Relaxed structures from a DFT study of the reaction O-H* + MoF6 → O-MoF5* + HF (first ligand exchange) on hydroxylated α-Al2O3(0001), with 15.3 bridging OH per nm²

They can include metastable forms and reference structures, such as a clean host or a free molecule. Learned potentials proposed many of the starting structures, and made any amorphous part.

A slab (Al49F6H21MoO84), relaxed in r2SCAN+rVV10 with the first 35 atoms held:
161
Lattice="12.5758 0 0 -6.2879 10.891 0 0 0 25" pbc="T T F"
Al 0.001 0 6
Al 8.085 1.556 6
Al 3.594 3.112 6
Al -0.897 4.668 6
Al 7.187 6.224 6
Al 2.696 7.78 6
Al -1.796 9.335 6
O 11.002 0.59 6.137
O 1.299 1.069 6.137
O 3.871 1.453 6.137
O 6.511 2.146 6.137
O 9.383 2.625 6.137
O -0.621 3.009 6.137
O 2.019 3.702 6.137
O 4.892 4.181 6.137
O 7.464 4.565 6.137
O -2.472 5.258 6.137
O 0.401 5.737 6.137
O 2.972 6.121 6.137
O 5.612 6.814 6.137
O -4.091 7.293 6.137
O -1.519 7.677 6.137
O 1.121 8.369 6.137
O 3.994 8.848 6.137
O 6.565 9.233 6.137
O -3.37 9.925 6.137
O -0.498 10.404 6.137
O 2.074 10.789 6.137
Al 5.391 1.038 7.002
Al 0.899 2.594 7.002
Al 8.984 4.149 7.002
Al 4.492 5.705 7.002
Al 0.001 7.261 7.002
Al -4.491 8.817 7.002
Al 3.594 10.373 7.002
Al 2.694 0.517 7.283
Al 10.78 2.073 7.281
Al 6.292 3.63 7.28
Al 1.797 5.188 7.278
Al -2.696 6.743 7.278
Al 5.391 8.299 7.283
Al 0.9 9.855 7.279
O 4.276 0.068 8.28
O 6.79 0.556 8.274
O 9.601 0.93 8.276
O -0.212 1.623 8.281
O 2.297 2.126 8.291
O 5.111 2.493 8.284
O 7.87 3.174 8.28
O 10.38 3.668 8.272
O 0.622 4.047 8.29
O 3.381 4.727 8.285
O 5.888 5.22 8.284
O 8.696 5.598 8.277
O -1.123 6.291 8.268
O 1.399 6.782 8.275
O 4.206 7.151 8.279
O 6.97 7.845 8.278
O -3.094 8.34 8.275
O -0.288 8.714 8.277
O 2.479 9.399 8.277
O 4.994 9.893 8.279
O -4.774 10.271 8.278
Al 3.605 3.11 9.147
Al -0.914 4.667 9.141
Al 0.003 0 9.158
Al 8.093 1.547 9.152
Al 7.189 6.224 9.15
Al 2.695 7.782 9.152
Al -1.805 9.337 9.154
Al 5.398 1.025 9.612
Al 0.898 2.594 9.621
Al 8.975 4.142 9.614
Al 4.499 5.708 9.613
Al -0.019 7.287 9.593
Al -4.494 8.817 9.615
Al 3.599 10.366 9.617
O 0.167 5.648 10.42
O 8.367 0.109 10.462
O 11.193 0.477 10.465
O 1.122 0.971 10.471
O 3.865 1.672 10.451
O 6.708 2.023 10.452
O 9.205 2.512 10.463
O -0.623 3.237 10.456
O 2.239 3.628 10.517
O 4.697 4.085 10.517
O 7.456 4.783 10.466
O -2.3 5.137 10.467
O 2.969 6.31 10.458
O 5.805 6.702 10.458
O 8.3 7.181 10.459
O -1.529 7.899 10.458
O 1.311 8.24 10.462
O 3.811 8.727 10.46
O 6.569 9.46 10.466
O -3.186 9.813 10.465
O -0.677 10.289 10.465
Al 1.696 5.234 11.262
Al 2.697 0.505 11.41
Al 10.787 2.068 11.394
Al 6.322 3.604 11.384
Al -2.701 6.734 11.393
Al 5.402 8.304 11.405
Al 0.912 9.835 11.394
Al 12.559 0.02 11.736
Al 8.076 1.56 11.726
Al 3.62 3.063 11.716
Al -0.931 4.678 11.726
Al 7.162 6.248 11.718
Al 2.707 7.78 11.737
Al -1.812 9.346 11.725
O 5.168 2.605 12.524
O 0.667 4.241 12.494
O 1.632 6.58 12.55
O 4.25 7.336 12.532
O 6.947 0.427 12.603
O 9.615 1.097 12.567
O -0.414 1.549 12.621
O 2.457 2.02 12.597
H 0.345 2.155 12.644
O 7.673 3.093 12.609
O -2.034 3.552 12.616
O 6.002 5.111 12.598
O 8.69 5.757 12.565
O -1.324 6.203 12.612
H -0.596 6.845 12.643
O 6.774 7.763 12.619
O -2.95 8.218 12.597
O -0.27 8.851 12.565
O 2.269 9.294 12.624
O 5.136 9.789 12.597
O -4.763 10.447 12.578
O -2.217 10.864 12.618
H 4.82 0.589 12.666
H 8.424 3.707 12.658
H 7.532 8.369 12.661
H 3.03 9.897 12.674
H 4.47 5.038 12.809
O 3.572 4.571 13.079
H 0.837 4.34 13.436
H 7.307 0.164 13.453
H 9.784 1.317 13.483
H 2.731 1.832 13.502
H 5.366 2.704 13.46
H -1.674 3.28 13.464
H 6.289 4.854 13.485
H 8.845 5.98 13.483
H 1.74 6.423 13.496
H 4.426 7.295 13.474
H -2.612 7.96 13.458
H -0.103 9.094 13.476
H 5.433 9.497 13.462
H -4.591 10.675 13.492
F 1.738 3.842 14.879
F 3.602 2.606 15.039
F 5.365 3.995 14.993
Mo 3.509 4.514 15.031
F 4.559 6.095 14.976
F 2.305 6.005 15.123
F 3.546 4.49 16.86

A slab (Al49F6H21MoO84), relaxed in r2SCAN+rVV10 with the first 35 atoms held:
161
Lattice="12.5758 0 0 -6.2879 10.891 0 0 0 25" pbc="T T F"
Al 0.001 0 6
Al 8.085 1.556 6
Al 3.594 3.112 6
Al -0.897 4.668 6
Al 7.187 6.224 6
Al 2.696 7.78 6
Al -1.796 9.335 6
O 11.002 0.59 6.137
O 1.299 1.069 6.137
O 3.871 1.453 6.137
O 6.511 2.146 6.137
O 9.383 2.625 6.137
O -0.621 3.009 6.137
O 2.019 3.702 6.137
O 4.892 4.181 6.137
O 7.464 4.565 6.137
O -2.472 5.258 6.137
O 0.401 5.737 6.137
O 2.972 6.121 6.137
O 5.612 6.814 6.137
O -4.091 7.293 6.137
O -1.519 7.677 6.137
O 1.121 8.369 6.137
O 3.994 8.848 6.137
O 6.565 9.233 6.137
O -3.37 9.925 6.137
O -0.498 10.404 6.137
O 2.074 10.789 6.137
Al 5.391 1.038 7.002
Al 0.899 2.594 7.002
Al 8.984 4.149 7.002
Al 4.492 5.705 7.002
Al 0.001 7.261 7.002
Al -4.491 8.817 7.002
Al 3.594 10.373 7.002
Al 2.696 0.519 7.282
Al 10.78 2.075 7.282
Al 6.289 3.631 7.282
Al 1.797 5.187 7.281
Al -2.694 6.743 7.282
Al 5.391 8.299 7.282
Al 0.899 9.854 7.282
O 4.276 0.066 8.279
O 6.79 0.561 8.277
O 9.598 0.934 8.278
O -0.215 1.621 8.279
O 2.298 2.116 8.275
O 5.106 2.489 8.277
O 7.869 3.177 8.279
O 10.383 3.672 8.277
O 0.615 4.045 8.277
O 3.378 4.734 8.278
O 5.892 5.228 8.276
O 8.7 5.601 8.278
O -1.114 6.289 8.279
O 1.4 6.784 8.277
O 4.208 7.157 8.278
O 6.971 7.845 8.279
O -3.091 8.34 8.277
O -0.283 8.713 8.278
O 2.48 9.401 8.28
O 4.993 9.895 8.277
O -4.774 10.268 8.278
Al 3.594 3.112 9.15
Al 0.002 -0.001 9.154
Al 8.087 1.555 9.154
Al -0.896 4.667 9.154
Al 7.188 6.223 9.154
Al 2.697 7.779 9.154
Al -1.794 9.335 9.154
Al 5.388 1.039 9.615
Al 0.896 2.593 9.614
Al 8.981 4.151 9.615
Al 4.491 5.707 9.614
Al -0.001 7.262 9.614
Al -4.493 8.818 9.615
Al 3.592 10.374 9.615
O 8.36 0.121 10.463
O 11.186 0.479 10.468
O 1.112 0.962 10.463
O 3.868 1.675 10.46
O 6.695 2.035 10.467
O 9.198 2.521 10.466
O -0.622 3.232 10.462
O 2.205 3.592 10.46
O 4.708 4.074 10.46
O 7.461 4.789 10.463
O -2.287 5.146 10.467
O 0.214 5.631 10.463
O 2.97 6.345 10.462
O 5.797 6.704 10.465
O 8.3 7.187 10.465
O -1.521 7.901 10.462
O 1.306 8.259 10.466
O 3.808 8.743 10.467
O 6.563 9.456 10.463
O -3.186 9.814 10.467
O -0.683 10.299 10.465
Al 2.696 0.517 11.393
Al 10.782 2.075 11.39
Al 6.29 3.629 11.394
Al 1.797 5.186 11.388
Al -2.691 6.742 11.39
Al 5.392 8.297 11.391
Al 0.901 9.854 11.391
Al 12.555 0.021 11.725
Al 8.064 1.578 11.725
Al 3.574 3.126 11.716
Al -0.917 4.689 11.726
Al 7.166 6.243 11.725
Al 2.673 7.799 11.727
Al -1.817 9.358 11.725
O 6.937 0.446 12.607
O 9.605 1.101 12.568
O -0.421 1.544 12.626
O 2.437 2.005 12.591
H 0.334 2.157 12.647
O 5.111 2.656 12.568
O 7.66 3.099 12.626
O -2.043 3.557 12.61
O 0.625 4.215 12.566
O 3.178 4.654 12.61
O 6.029 5.117 12.594
H 3.931 5.27 12.642
O 8.708 5.766 12.565
O -1.32 6.211 12.626
O 1.543 6.668 12.6
H -0.565 6.824 12.65
O 4.215 7.322 12.568
O 6.764 7.764 12.628
O -2.944 8.225 12.607
O -0.276 8.881 12.567
O 2.272 9.321 12.628
O 5.14 9.779 12.608
O -4.769 10.435 12.569
O -2.222 10.878 12.626
H 4.812 0.609 12.66
H 8.408 3.719 12.655
H 7.517 8.379 12.652
H 3.025 9.936 12.653
H 7.316 0.169 13.444
H -1.654 3.276 13.441
H -2.563 7.944 13.442
H 5.523 9.5 13.443
H 9.773 1.352 13.475
H 2.768 1.762 13.459
H 5.268 2.914 13.476
H 0.804 4.457 13.475
H 6.349 4.86 13.462
H 8.878 6.001 13.476
H 1.88 6.395 13.457
H 4.381 7.569 13.478
H -0.107 9.127 13.476
H -4.59 10.679 13.477
F 4.581 4.348 15.185
F 2.002 4.943 15.244
F 2.838 2.482 15.499
Mo 3.193 4.075 16.36
F 3.569 5.683 17.156
F 4.337 3.217 17.51
F 1.827 3.758 17.538

A slab (Al49F6H21MoO84), relaxed in r2SCAN+rVV10 with the first 35 atoms held:
161
Lattice="12.5758 0 0 -6.2879 10.891 0 0 0 25" pbc="T T F"
Al 0.001 0 6
Al 8.085 1.556 6
Al 3.594 3.112 6
Al -0.897 4.668 6
Al 7.187 6.224 6
Al 2.696 7.78 6
Al -1.796 9.335 6
O 11.002 0.59 6.137
O 1.299 1.069 6.137
O 3.871 1.453 6.137
O 6.511 2.146 6.137
O 9.383 2.625 6.137
O -0.621 3.009 6.137
O 2.019 3.702 6.137
O 4.892 4.181 6.137
O 7.464 4.565 6.137
O -2.472 5.258 6.137
O 0.401 5.737 6.137
O 2.972 6.121 6.137
O 5.612 6.814 6.137
O -4.091 7.293 6.137
O -1.519 7.677 6.137
O 1.121 8.369 6.137
O 3.994 8.848 6.137
O 6.565 9.233 6.137
O -3.37 9.925 6.137
O -0.498 10.404 6.137
O 2.074 10.789 6.137
Al 5.391 1.038 7.002
Al 0.899 2.594 7.002
Al 8.984 4.149 7.002
Al 4.492 5.705 7.002
Al 0.001 7.261 7.002
Al -4.491 8.817 7.002
Al 3.594 10.373 7.002
Al 2.696 0.519 7.281
Al 10.78 2.075 7.282
Al 6.289 3.631 7.281
Al 1.797 5.187 7.281
Al -2.694 6.743 7.282
Al 5.391 8.299 7.282
Al 0.899 9.854 7.282
O 4.276 0.066 8.28
O 6.79 0.56 8.277
O 9.598 0.934 8.278
O -0.215 1.621 8.28
O 2.298 2.116 8.276
O 5.106 2.489 8.277
O 7.869 3.178 8.28
O 10.383 3.672 8.277
O 0.615 4.045 8.277
O 3.377 4.734 8.278
O 5.892 5.228 8.276
O 8.7 5.601 8.278
O -1.114 6.29 8.279
O 1.4 6.784 8.277
O 4.208 7.157 8.278
O 6.971 7.845 8.28
O -3.091 8.34 8.277
O -0.283 8.713 8.278
O 2.48 9.401 8.28
O 4.993 9.895 8.278
O -4.774 10.269 8.279
Al 3.595 3.111 9.15
Al 0.002 -0.001 9.154
Al 8.087 1.555 9.153
Al -0.897 4.667 9.153
Al 7.188 6.223 9.154
Al 2.697 7.78 9.154
Al -1.795 9.334 9.153
Al 5.389 1.038 9.614
Al 0.896 2.594 9.614
Al 8.981 4.151 9.614
Al 4.49 5.707 9.613
Al -0.002 7.263 9.613
Al -4.493 8.818 9.614
Al 3.592 10.374 9.615
O 8.361 0.122 10.463
O 11.187 0.479 10.468
O 1.113 0.964 10.466
O 3.867 1.675 10.461
O 6.695 2.034 10.466
O 9.198 2.521 10.466
O -0.623 3.232 10.462
O 2.204 3.59 10.464
O 4.708 4.074 10.459
O 7.461 4.789 10.462
O -2.287 5.146 10.467
O 0.214 5.631 10.461
O 2.97 6.345 10.461
O 5.797 6.703 10.466
O 8.3 7.188 10.466
O -1.521 7.901 10.463
O 1.306 8.26 10.465
O 3.808 8.743 10.467
O 6.564 9.456 10.464
O -3.186 9.814 10.468
O -0.684 10.3 10.465
Al 2.696 0.518 11.392
Al 10.782 2.075 11.39
Al 6.29 3.629 11.392
Al 1.796 5.187 11.386
Al -2.691 6.741 11.39
Al 5.391 8.297 11.392
Al 0.901 9.854 11.39
Al 12.554 0.021 11.726
Al 8.064 1.578 11.725
Al 3.575 3.127 11.717
Al -0.917 4.688 11.726
Al 7.166 6.244 11.725
Al 2.673 7.799 11.726
Al -1.818 9.357 11.725
O 6.937 0.446 12.607
O 9.605 1.101 12.568
O -0.422 1.543 12.628
O 2.447 2.005 12.61
O 5.113 2.656 12.564
O 7.661 3.099 12.626
O -2.043 3.557 12.61
O 0.626 4.214 12.565
O 3.181 4.659 12.602
O 6.03 5.116 12.596
H 3.934 5.275 12.635
O 8.707 5.766 12.566
O -1.319 6.211 12.626
O 1.538 6.67 12.594
H -0.564 6.823 12.647
O 4.213 7.323 12.571
O 6.764 7.765 12.628
O -2.944 8.224 12.608
O -0.277 8.881 12.567
O 2.271 9.321 12.628
O 5.14 9.779 12.609
O -4.768 10.437 12.569
O -2.219 10.879 12.626
H 4.82 0.605 12.653
H 0.33 2.159 12.652
H 8.41 3.718 12.654
H 7.516 8.379 12.653
H 3.024 9.936 12.653
H 7.318 0.168 13.443
H 2.825 1.728 13.449
H -1.654 3.278 13.442
H -2.56 7.943 13.442
H 5.519 9.5 13.446
H 9.773 1.352 13.475
H 5.266 2.915 13.473
H 0.805 4.456 13.474
H 6.36 4.851 13.457
H 8.877 6.005 13.476
H 1.863 6.402 13.456
H 4.376 7.57 13.481
H -0.107 9.128 13.476
H -4.598 10.685 13.478
F 4.531 4.263 15.107
F 2 5.091 15.176
F 2.718 2.845 16.222
Mo 3.278 4.583 16.414
F 3.839 6.33 16.466
F 4.499 4.108 17.698
F 2.066 4.871 17.756

A slab (Al49F6H21MoO84), relaxed in r2SCAN+rVV10 with the first 35 atoms held:
161
Lattice="12.5758 0 0 -6.2879 10.891 0 0 0 25" pbc="T T F"
Al 0.001 0 6
Al 8.085 1.556 6
Al 3.594 3.112 6
Al -0.897 4.668 6
Al 7.187 6.224 6
Al 2.696 7.78 6
Al -1.796 9.335 6
O 11.002 0.59 6.137
O 1.299 1.069 6.137
O 3.871 1.453 6.137
O 6.511 2.146 6.137
O 9.383 2.625 6.137
O -0.621 3.009 6.137
O 2.019 3.702 6.137
O 4.892 4.181 6.137
O 7.464 4.565 6.137
O -2.472 5.258 6.137
O 0.401 5.737 6.137
O 2.972 6.121 6.137
O 5.612 6.814 6.137
O -4.091 7.293 6.137
O -1.519 7.677 6.137
O 1.121 8.369 6.137
O 3.994 8.848 6.137
O 6.565 9.233 6.137
O -3.37 9.925 6.137
O -0.498 10.404 6.137
O 2.074 10.788 6.137
Al 5.39 1.038 7.002
Al 0.899 2.594 7.002
Al 8.984 4.149 7.002
Al 4.492 5.705 7.002
Al 0.001 7.261 7.002
Al -4.49 8.817 7.002
Al 3.594 10.373 7.002
Al 2.694 0.517 7.284
Al 10.78 2.072 7.282
Al 6.292 3.63 7.28
Al 1.797 5.188 7.279
Al -2.696 6.743 7.278
Al 5.391 8.3 7.283
Al 0.9 9.855 7.279
O 4.276 0.068 8.28
O 6.79 0.556 8.274
O 9.601 0.93 8.276
O -0.212 1.623 8.281
O 2.298 2.126 8.291
O 5.111 2.493 8.284
O 7.87 3.174 8.28
O 10.38 3.668 8.272
O 0.622 4.047 8.29
O 3.381 4.727 8.285
O 5.888 5.22 8.284
O 8.696 5.598 8.277
O -1.123 6.291 8.268
O 1.399 6.782 8.275
O 4.206 7.151 8.279
O 6.97 7.845 8.278
O -3.094 8.34 8.275
O -0.288 8.714 8.278
O 2.479 9.399 8.277
O 4.994 9.893 8.279
O -4.774 10.271 8.278
Al 3.606 3.11 9.147
Al -0.914 4.667 9.141
Al 0.003 0 9.158
Al 8.093 1.547 9.152
Al 7.189 6.224 9.151
Al 2.694 7.782 9.152
Al -1.805 9.337 9.155
Al 5.398 1.025 9.612
Al 0.898 2.594 9.621
Al 8.975 4.141 9.614
Al 4.499 5.708 9.613
Al -0.019 7.287 9.593
Al -4.494 8.817 9.615
Al 3.599 10.366 9.617
O 0.167 5.647 10.42
O 8.367 0.109 10.462
O 11.193 0.477 10.465
O 1.122 0.971 10.471
O 3.865 1.672 10.451
O 6.709 2.022 10.451
O 9.205 2.512 10.463
O -0.623 3.237 10.456
O 2.239 3.628 10.517
O 4.697 4.085 10.517
O 7.455 4.783 10.466
O -2.3 5.137 10.467
O 2.968 6.31 10.458
O 5.805 6.702 10.458
O 8.3 7.181 10.459
O -1.53 7.899 10.458
O 1.311 8.24 10.462
O 3.811 8.726 10.46
O 6.569 9.46 10.465
O -3.186 9.813 10.465
O -0.677 10.289 10.465
Al 1.696 5.234 11.262
Al 2.697 0.505 11.41
Al 10.788 2.068 11.395
Al 6.322 3.603 11.384
Al -2.701 6.734 11.393
Al 5.402 8.304 11.406
Al 0.912 9.834 11.395
Al 12.56 0.02 11.737
Al 8.076 1.559 11.727
Al 3.62 3.064 11.717
Al -0.931 4.678 11.726
Al 7.161 6.247 11.718
Al 2.707 7.779 11.739
Al -1.812 9.346 11.725
O 5.169 2.603 12.523
O 0.667 4.24 12.494
O 4.25 7.337 12.532
O 6.945 0.428 12.602
O 9.616 1.097 12.567
O -0.413 1.55 12.62
O 2.457 2.02 12.597
H 0.345 2.156 12.645
O 7.673 3.093 12.609
O -2.034 3.552 12.616
O 6.001 5.11 12.599
O 8.689 5.757 12.566
O -1.325 6.203 12.612
O 1.631 6.58 12.55
H -0.596 6.845 12.644
O 6.774 7.763 12.619
O -2.95 8.218 12.597
O -0.27 8.851 12.565
O 2.269 9.293 12.624
O 5.135 9.79 12.597
O -4.763 10.446 12.578
O -2.216 10.864 12.618
H 4.82 0.59 12.666
H 8.424 3.707 12.657
H 7.533 8.369 12.661
H 3.03 9.896 12.675
H 4.48 5.034 12.811
O 3.576 4.571 13.079
H 0.84 4.335 13.436
H 7.294 0.171 13.458
H 9.785 1.315 13.484
H 2.73 1.835 13.503
H 5.364 2.705 13.459
H -1.676 3.283 13.466
H 6.288 4.853 13.486
H 8.843 5.98 13.484
H 1.743 6.421 13.496
H 4.426 7.293 13.474
H -2.615 7.961 13.459
H -0.102 9.091 13.477
H 5.43 9.498 13.463
H -4.59 10.673 13.492
F 1.737 3.851 14.881
F 3.598 2.607 15.038
F 5.367 3.992 14.991
Mo 3.512 4.518 15.031
F 4.568 6.096 14.977
F 2.312 6.014 15.118
F 3.547 4.491 16.861

A slab (Al49F5H20MoO84), relaxed in r2SCAN+rVV10 with the first 35 atoms held:
159
Lattice="12.5758 0 0 -6.2879 10.891 0 0 0 25" pbc="T T F"
Al 0.001 0 6
Al 8.085 1.556 6
Al 3.594 3.112 6
Al -0.897 4.668 6
Al 7.187 6.224 6
Al 2.696 7.78 6
Al -1.796 9.335 6
O 11.002 0.59 6.137
O 1.299 1.069 6.137
O 3.871 1.453 6.137
O 6.511 2.146 6.137
O 9.383 2.625 6.137
O -0.621 3.009 6.137
O 2.019 3.702 6.137
O 4.892 4.181 6.137
O 7.464 4.565 6.137
O -2.472 5.258 6.137
O 0.401 5.737 6.137
O 2.972 6.121 6.137
O 5.612 6.814 6.137
O -4.091 7.293 6.137
O -1.519 7.677 6.137
O 1.121 8.369 6.137
O 3.994 8.848 6.137
O 6.565 9.233 6.137
O -3.37 9.925 6.137
O -0.498 10.404 6.137
O 2.074 10.789 6.137
Al 5.391 1.038 7.002
Al 0.899 2.594 7.002
Al 8.984 4.149 7.002
Al 4.492 5.705 7.002
Al 0.001 7.261 7.002
Al -4.491 8.817 7.002
Al 3.594 10.373 7.002
Al 2.695 0.517 7.284
Al 10.779 2.072 7.282
Al 6.292 3.63 7.281
Al 1.798 5.187 7.279
Al -2.697 6.743 7.277
Al 5.391 8.3 7.283
Al 0.901 9.856 7.279
O 4.277 0.07 8.282
O 6.79 0.559 8.277
O 9.599 0.931 8.277
O -0.212 1.622 8.281
O 2.297 2.125 8.295
O 5.111 2.494 8.287
O 7.869 3.174 8.28
O 10.379 3.667 8.272
O 0.622 4.046 8.291
O 3.379 4.725 8.287
O 5.886 5.217 8.285
O 8.697 5.597 8.274
O -1.121 6.291 8.267
O 1.401 6.782 8.275
O 4.204 7.149 8.279
O 6.972 7.844 8.275
O -3.091 8.341 8.273
O -0.285 8.715 8.277
O 2.477 9.4 8.276
O 4.994 9.894 8.276
O -4.773 10.271 8.277
Al -0.915 4.667 9.137
Al 8.091 1.55 9.156
Al 3.606 3.109 9.152
Al 7.189 6.223 9.15
Al 2.696 7.785 9.151
Al -1.801 9.339 9.152
Al -6.285 10.888 9.159
Al 5.401 1.031 9.618
Al 0.894 2.588 9.62
Al 8.972 4.142 9.613
Al 4.5 5.704 9.614
Al -0.013 7.288 9.59
Al -4.491 8.816 9.611
Al 3.597 10.368 9.616
O 0.166 5.649 10.42
O 5.809 6.704 10.45
O 8.313 7.181 10.45
O 3.811 8.727 10.449
O 8.364 0.114 10.462
O 11.191 0.476 10.466
O 1.119 0.965 10.469
O 3.867 1.673 10.459
O 6.699 2.036 10.468
O 9.201 2.514 10.466
O -0.626 3.234 10.456
O 2.226 3.621 10.529
O 4.679 4.085 10.528
O 7.459 4.786 10.462
O -2.297 5.138 10.462
O 2.967 6.297 10.464
O -1.521 7.9 10.455
O 1.318 8.231 10.464
O 6.57 9.46 10.457
O -3.18 9.81 10.462
O -0.671 10.29 10.466
Al 1.685 5.225 11.259
Al 2.696 0.494 11.397
Al 10.782 2.062 11.396
Al 6.305 3.64 11.412
Al -2.689 6.739 11.386
Al 5.41 8.301 11.4
Al 0.926 9.829 11.394
Al 12.554 0.009 11.743
Al 8.064 1.57 11.73
Al 3.602 3.069 11.729
Al -0.944 4.672 11.718
Al 7.191 6.252 11.716
Al 2.741 7.768 11.735
Al -1.8 9.345 11.722
O 0.649 4.233 12.502
O 6.948 0.423 12.611
O 9.606 1.099 12.568
O -0.419 1.54 12.623
O 2.447 1.982 12.592
H 0.34 2.146 12.648
O 5.147 2.641 12.555
O 7.659 3.097 12.627
O -2.038 3.547 12.618
O 6.014 5.155 12.568
O 8.719 5.757 12.559
O -1.311 6.203 12.609
O 1.66 6.568 12.564
H -0.584 6.845 12.633
O 4.275 7.368 12.581
O 6.805 7.776 12.595
O -2.935 8.219 12.594
H 7.554 8.392 12.629
O -0.259 8.845 12.566
O 2.285 9.282 12.614
O 5.121 9.776 12.58
O -4.762 10.429 12.567
O -2.21 10.86 12.619
H 4.832 0.578 12.658
H 8.405 3.716 12.68
H 4.581 6.457 12.69
H 3.048 9.882 12.676
O 3.306 4.383 13.231
H 0.756 4.425 13.439
H 5.346 9.418 13.442
H 7.323 0.158 13.454
H 9.78 1.318 13.483
H 2.757 1.743 13.472
H 5.381 2.708 13.481
H -1.669 3.275 13.461
H 6.207 4.948 13.487
H 8.868 5.984 13.476
H 1.812 6.471 13.506
H -2.598 7.956 13.453
H -0.096 9.101 13.474
H -4.591 10.625 13.488
Mo 3.318 4.451 14.99
F 3.463 2.581 15.086
F 1.443 4.313 15.097
F 5.174 4.592 15.114
F 3.105 6.288 15.086
F 3.301 4.378 16.864

A slab (Al49F5H20MoO84), relaxed in r2SCAN+rVV10 with the first 35 atoms held:
159
Lattice="12.5758 0 0 -6.2879 10.891 0 0 0 25" pbc="T T F"
Al 0.001 0 6
Al 8.085 1.556 6
Al 3.594 3.112 6
Al -0.897 4.668 6
Al 7.187 6.224 6
Al 2.696 7.78 6
Al -1.796 9.335 6
O 11.002 0.59 6.137
O 1.299 1.069 6.137
O 3.871 1.453 6.137
O 6.511 2.146 6.137
O 9.383 2.625 6.137
O -0.621 3.009 6.137
O 2.019 3.702 6.137
O 4.892 4.181 6.137
O 7.464 4.565 6.137
O -2.472 5.258 6.137
O 0.401 5.737 6.137
O 2.972 6.121 6.137
O 5.612 6.814 6.137
O -4.091 7.293 6.137
O -1.519 7.677 6.137
O 1.121 8.369 6.137
O 3.994 8.848 6.137
O 6.565 9.233 6.137
O -3.37 9.925 6.137
O -0.498 10.404 6.137
O 2.074 10.788 6.137
Al 5.39 1.038 7.002
Al 0.899 2.594 7.002
Al 8.984 4.149 7.002
Al 4.492 5.705 7.002
Al 0.001 7.261 7.002
Al -4.49 8.817 7.002
Al 3.594 10.373 7.002
Al 2.695 0.517 7.284
Al 10.779 2.072 7.282
Al 6.292 3.63 7.281
Al 1.798 5.188 7.279
Al -2.696 6.743 7.277
Al 5.391 8.3 7.284
Al 0.901 9.856 7.279
O 4.277 0.07 8.282
O 6.789 0.559 8.277
O 9.599 0.931 8.277
O -0.212 1.623 8.281
O 2.297 2.125 8.294
O 5.111 2.495 8.286
O 7.869 3.173 8.28
O 10.38 3.667 8.273
O 0.621 4.046 8.291
O 3.379 4.725 8.287
O 5.886 5.218 8.285
O 8.697 5.596 8.275
O -1.122 6.291 8.267
O 1.4 6.782 8.276
O 4.205 7.149 8.28
O 6.972 7.843 8.276
O -3.091 8.341 8.273
O -0.285 8.714 8.277
O 2.477 9.4 8.275
O 4.994 9.894 8.276
O -4.772 10.271 8.276
Al -0.915 4.667 9.137
Al 8.091 1.549 9.156
Al 3.606 3.109 9.151
Al 7.189 6.222 9.151
Al 2.695 7.786 9.153
Al -1.801 9.339 9.152
Al -6.284 10.888 9.159
Al 5.401 1.03 9.618
Al 0.894 2.586 9.62
Al 8.971 4.141 9.614
Al 4.5 5.706 9.615
Al -0.013 7.288 9.59
Al -4.491 8.815 9.611
Al 3.598 10.369 9.616
O 0.163 5.646 10.418
O 3.812 8.729 10.449
O 8.365 0.113 10.461
O 11.192 0.477 10.465
O 1.118 0.963 10.467
O 3.867 1.675 10.457
O 6.7 2.034 10.466
O 9.201 2.514 10.466
O -0.621 3.235 10.463
O 2.225 3.624 10.526
O 4.68 4.088 10.528
O 7.458 4.783 10.464
O -2.299 5.137 10.463
O 2.966 6.3 10.464
O 5.809 6.7 10.455
O 8.312 7.179 10.451
O -1.521 7.899 10.457
O 1.317 8.233 10.464
O 6.571 9.46 10.456
O -3.179 9.809 10.461
O -0.67 10.289 10.466
Al 1.685 5.223 11.252
Al 2.697 0.494 11.401
Al 10.781 2.062 11.397
Al 6.304 3.635 11.409
Al -2.693 6.738 11.387
Al 5.413 8.304 11.399
Al 0.927 9.827 11.392
Al 12.556 0.012 11.743
Al 8.064 1.567 11.73
Al 3.607 3.068 11.728
Al -0.942 4.673 11.718
Al 7.186 6.249 11.719
Al 2.745 7.768 11.74
Al -1.8 9.346 11.721
O 0.649 4.241 12.528
O 6.949 0.418 12.609
O 9.606 1.1 12.568
O -0.419 1.544 12.623
O 2.437 1.988 12.566
H 0.338 2.153 12.644
O 5.149 2.629 12.552
O 7.661 3.096 12.624
O -2.04 3.551 12.618
O 6.022 5.147 12.595
O 8.716 5.757 12.561
O -1.31 6.206 12.609
O 1.68 6.555 12.55
H -0.602 6.87 12.618
O 4.282 7.382 12.572
O 6.807 7.776 12.594
O -2.937 8.219 12.592
H 7.559 8.388 12.627
O -0.26 8.84 12.57
O 2.283 9.28 12.616
O 5.123 9.781 12.58
O -4.761 10.431 12.566
O -2.211 10.859 12.619
H 4.822 0.588 12.666
H 8.413 3.709 12.672
H 4.583 6.479 12.732
H 3.047 9.879 12.679
O 3.338 4.383 13.221
H 0.745 4.538 13.437
H 5.348 9.419 13.441
H 7.325 0.158 13.454
H 9.78 1.312 13.484
H 2.64 1.805 13.489
H 5.373 2.774 13.474
H -1.672 3.274 13.46
H 6.287 4.899 13.485
H 8.858 5.979 13.482
H 1.609 6.452 13.5
H -2.61 7.962 13.456
H -0.108 9.121 13.473
H -4.584 10.615 13.489
Mo 3.382 4.504 14.975
F 1.602 5.152 15.028
F 2.797 2.726 15.139
F 5.157 3.905 15.076
F 3.989 6.233 15.084
F 3.312 4.464 16.849
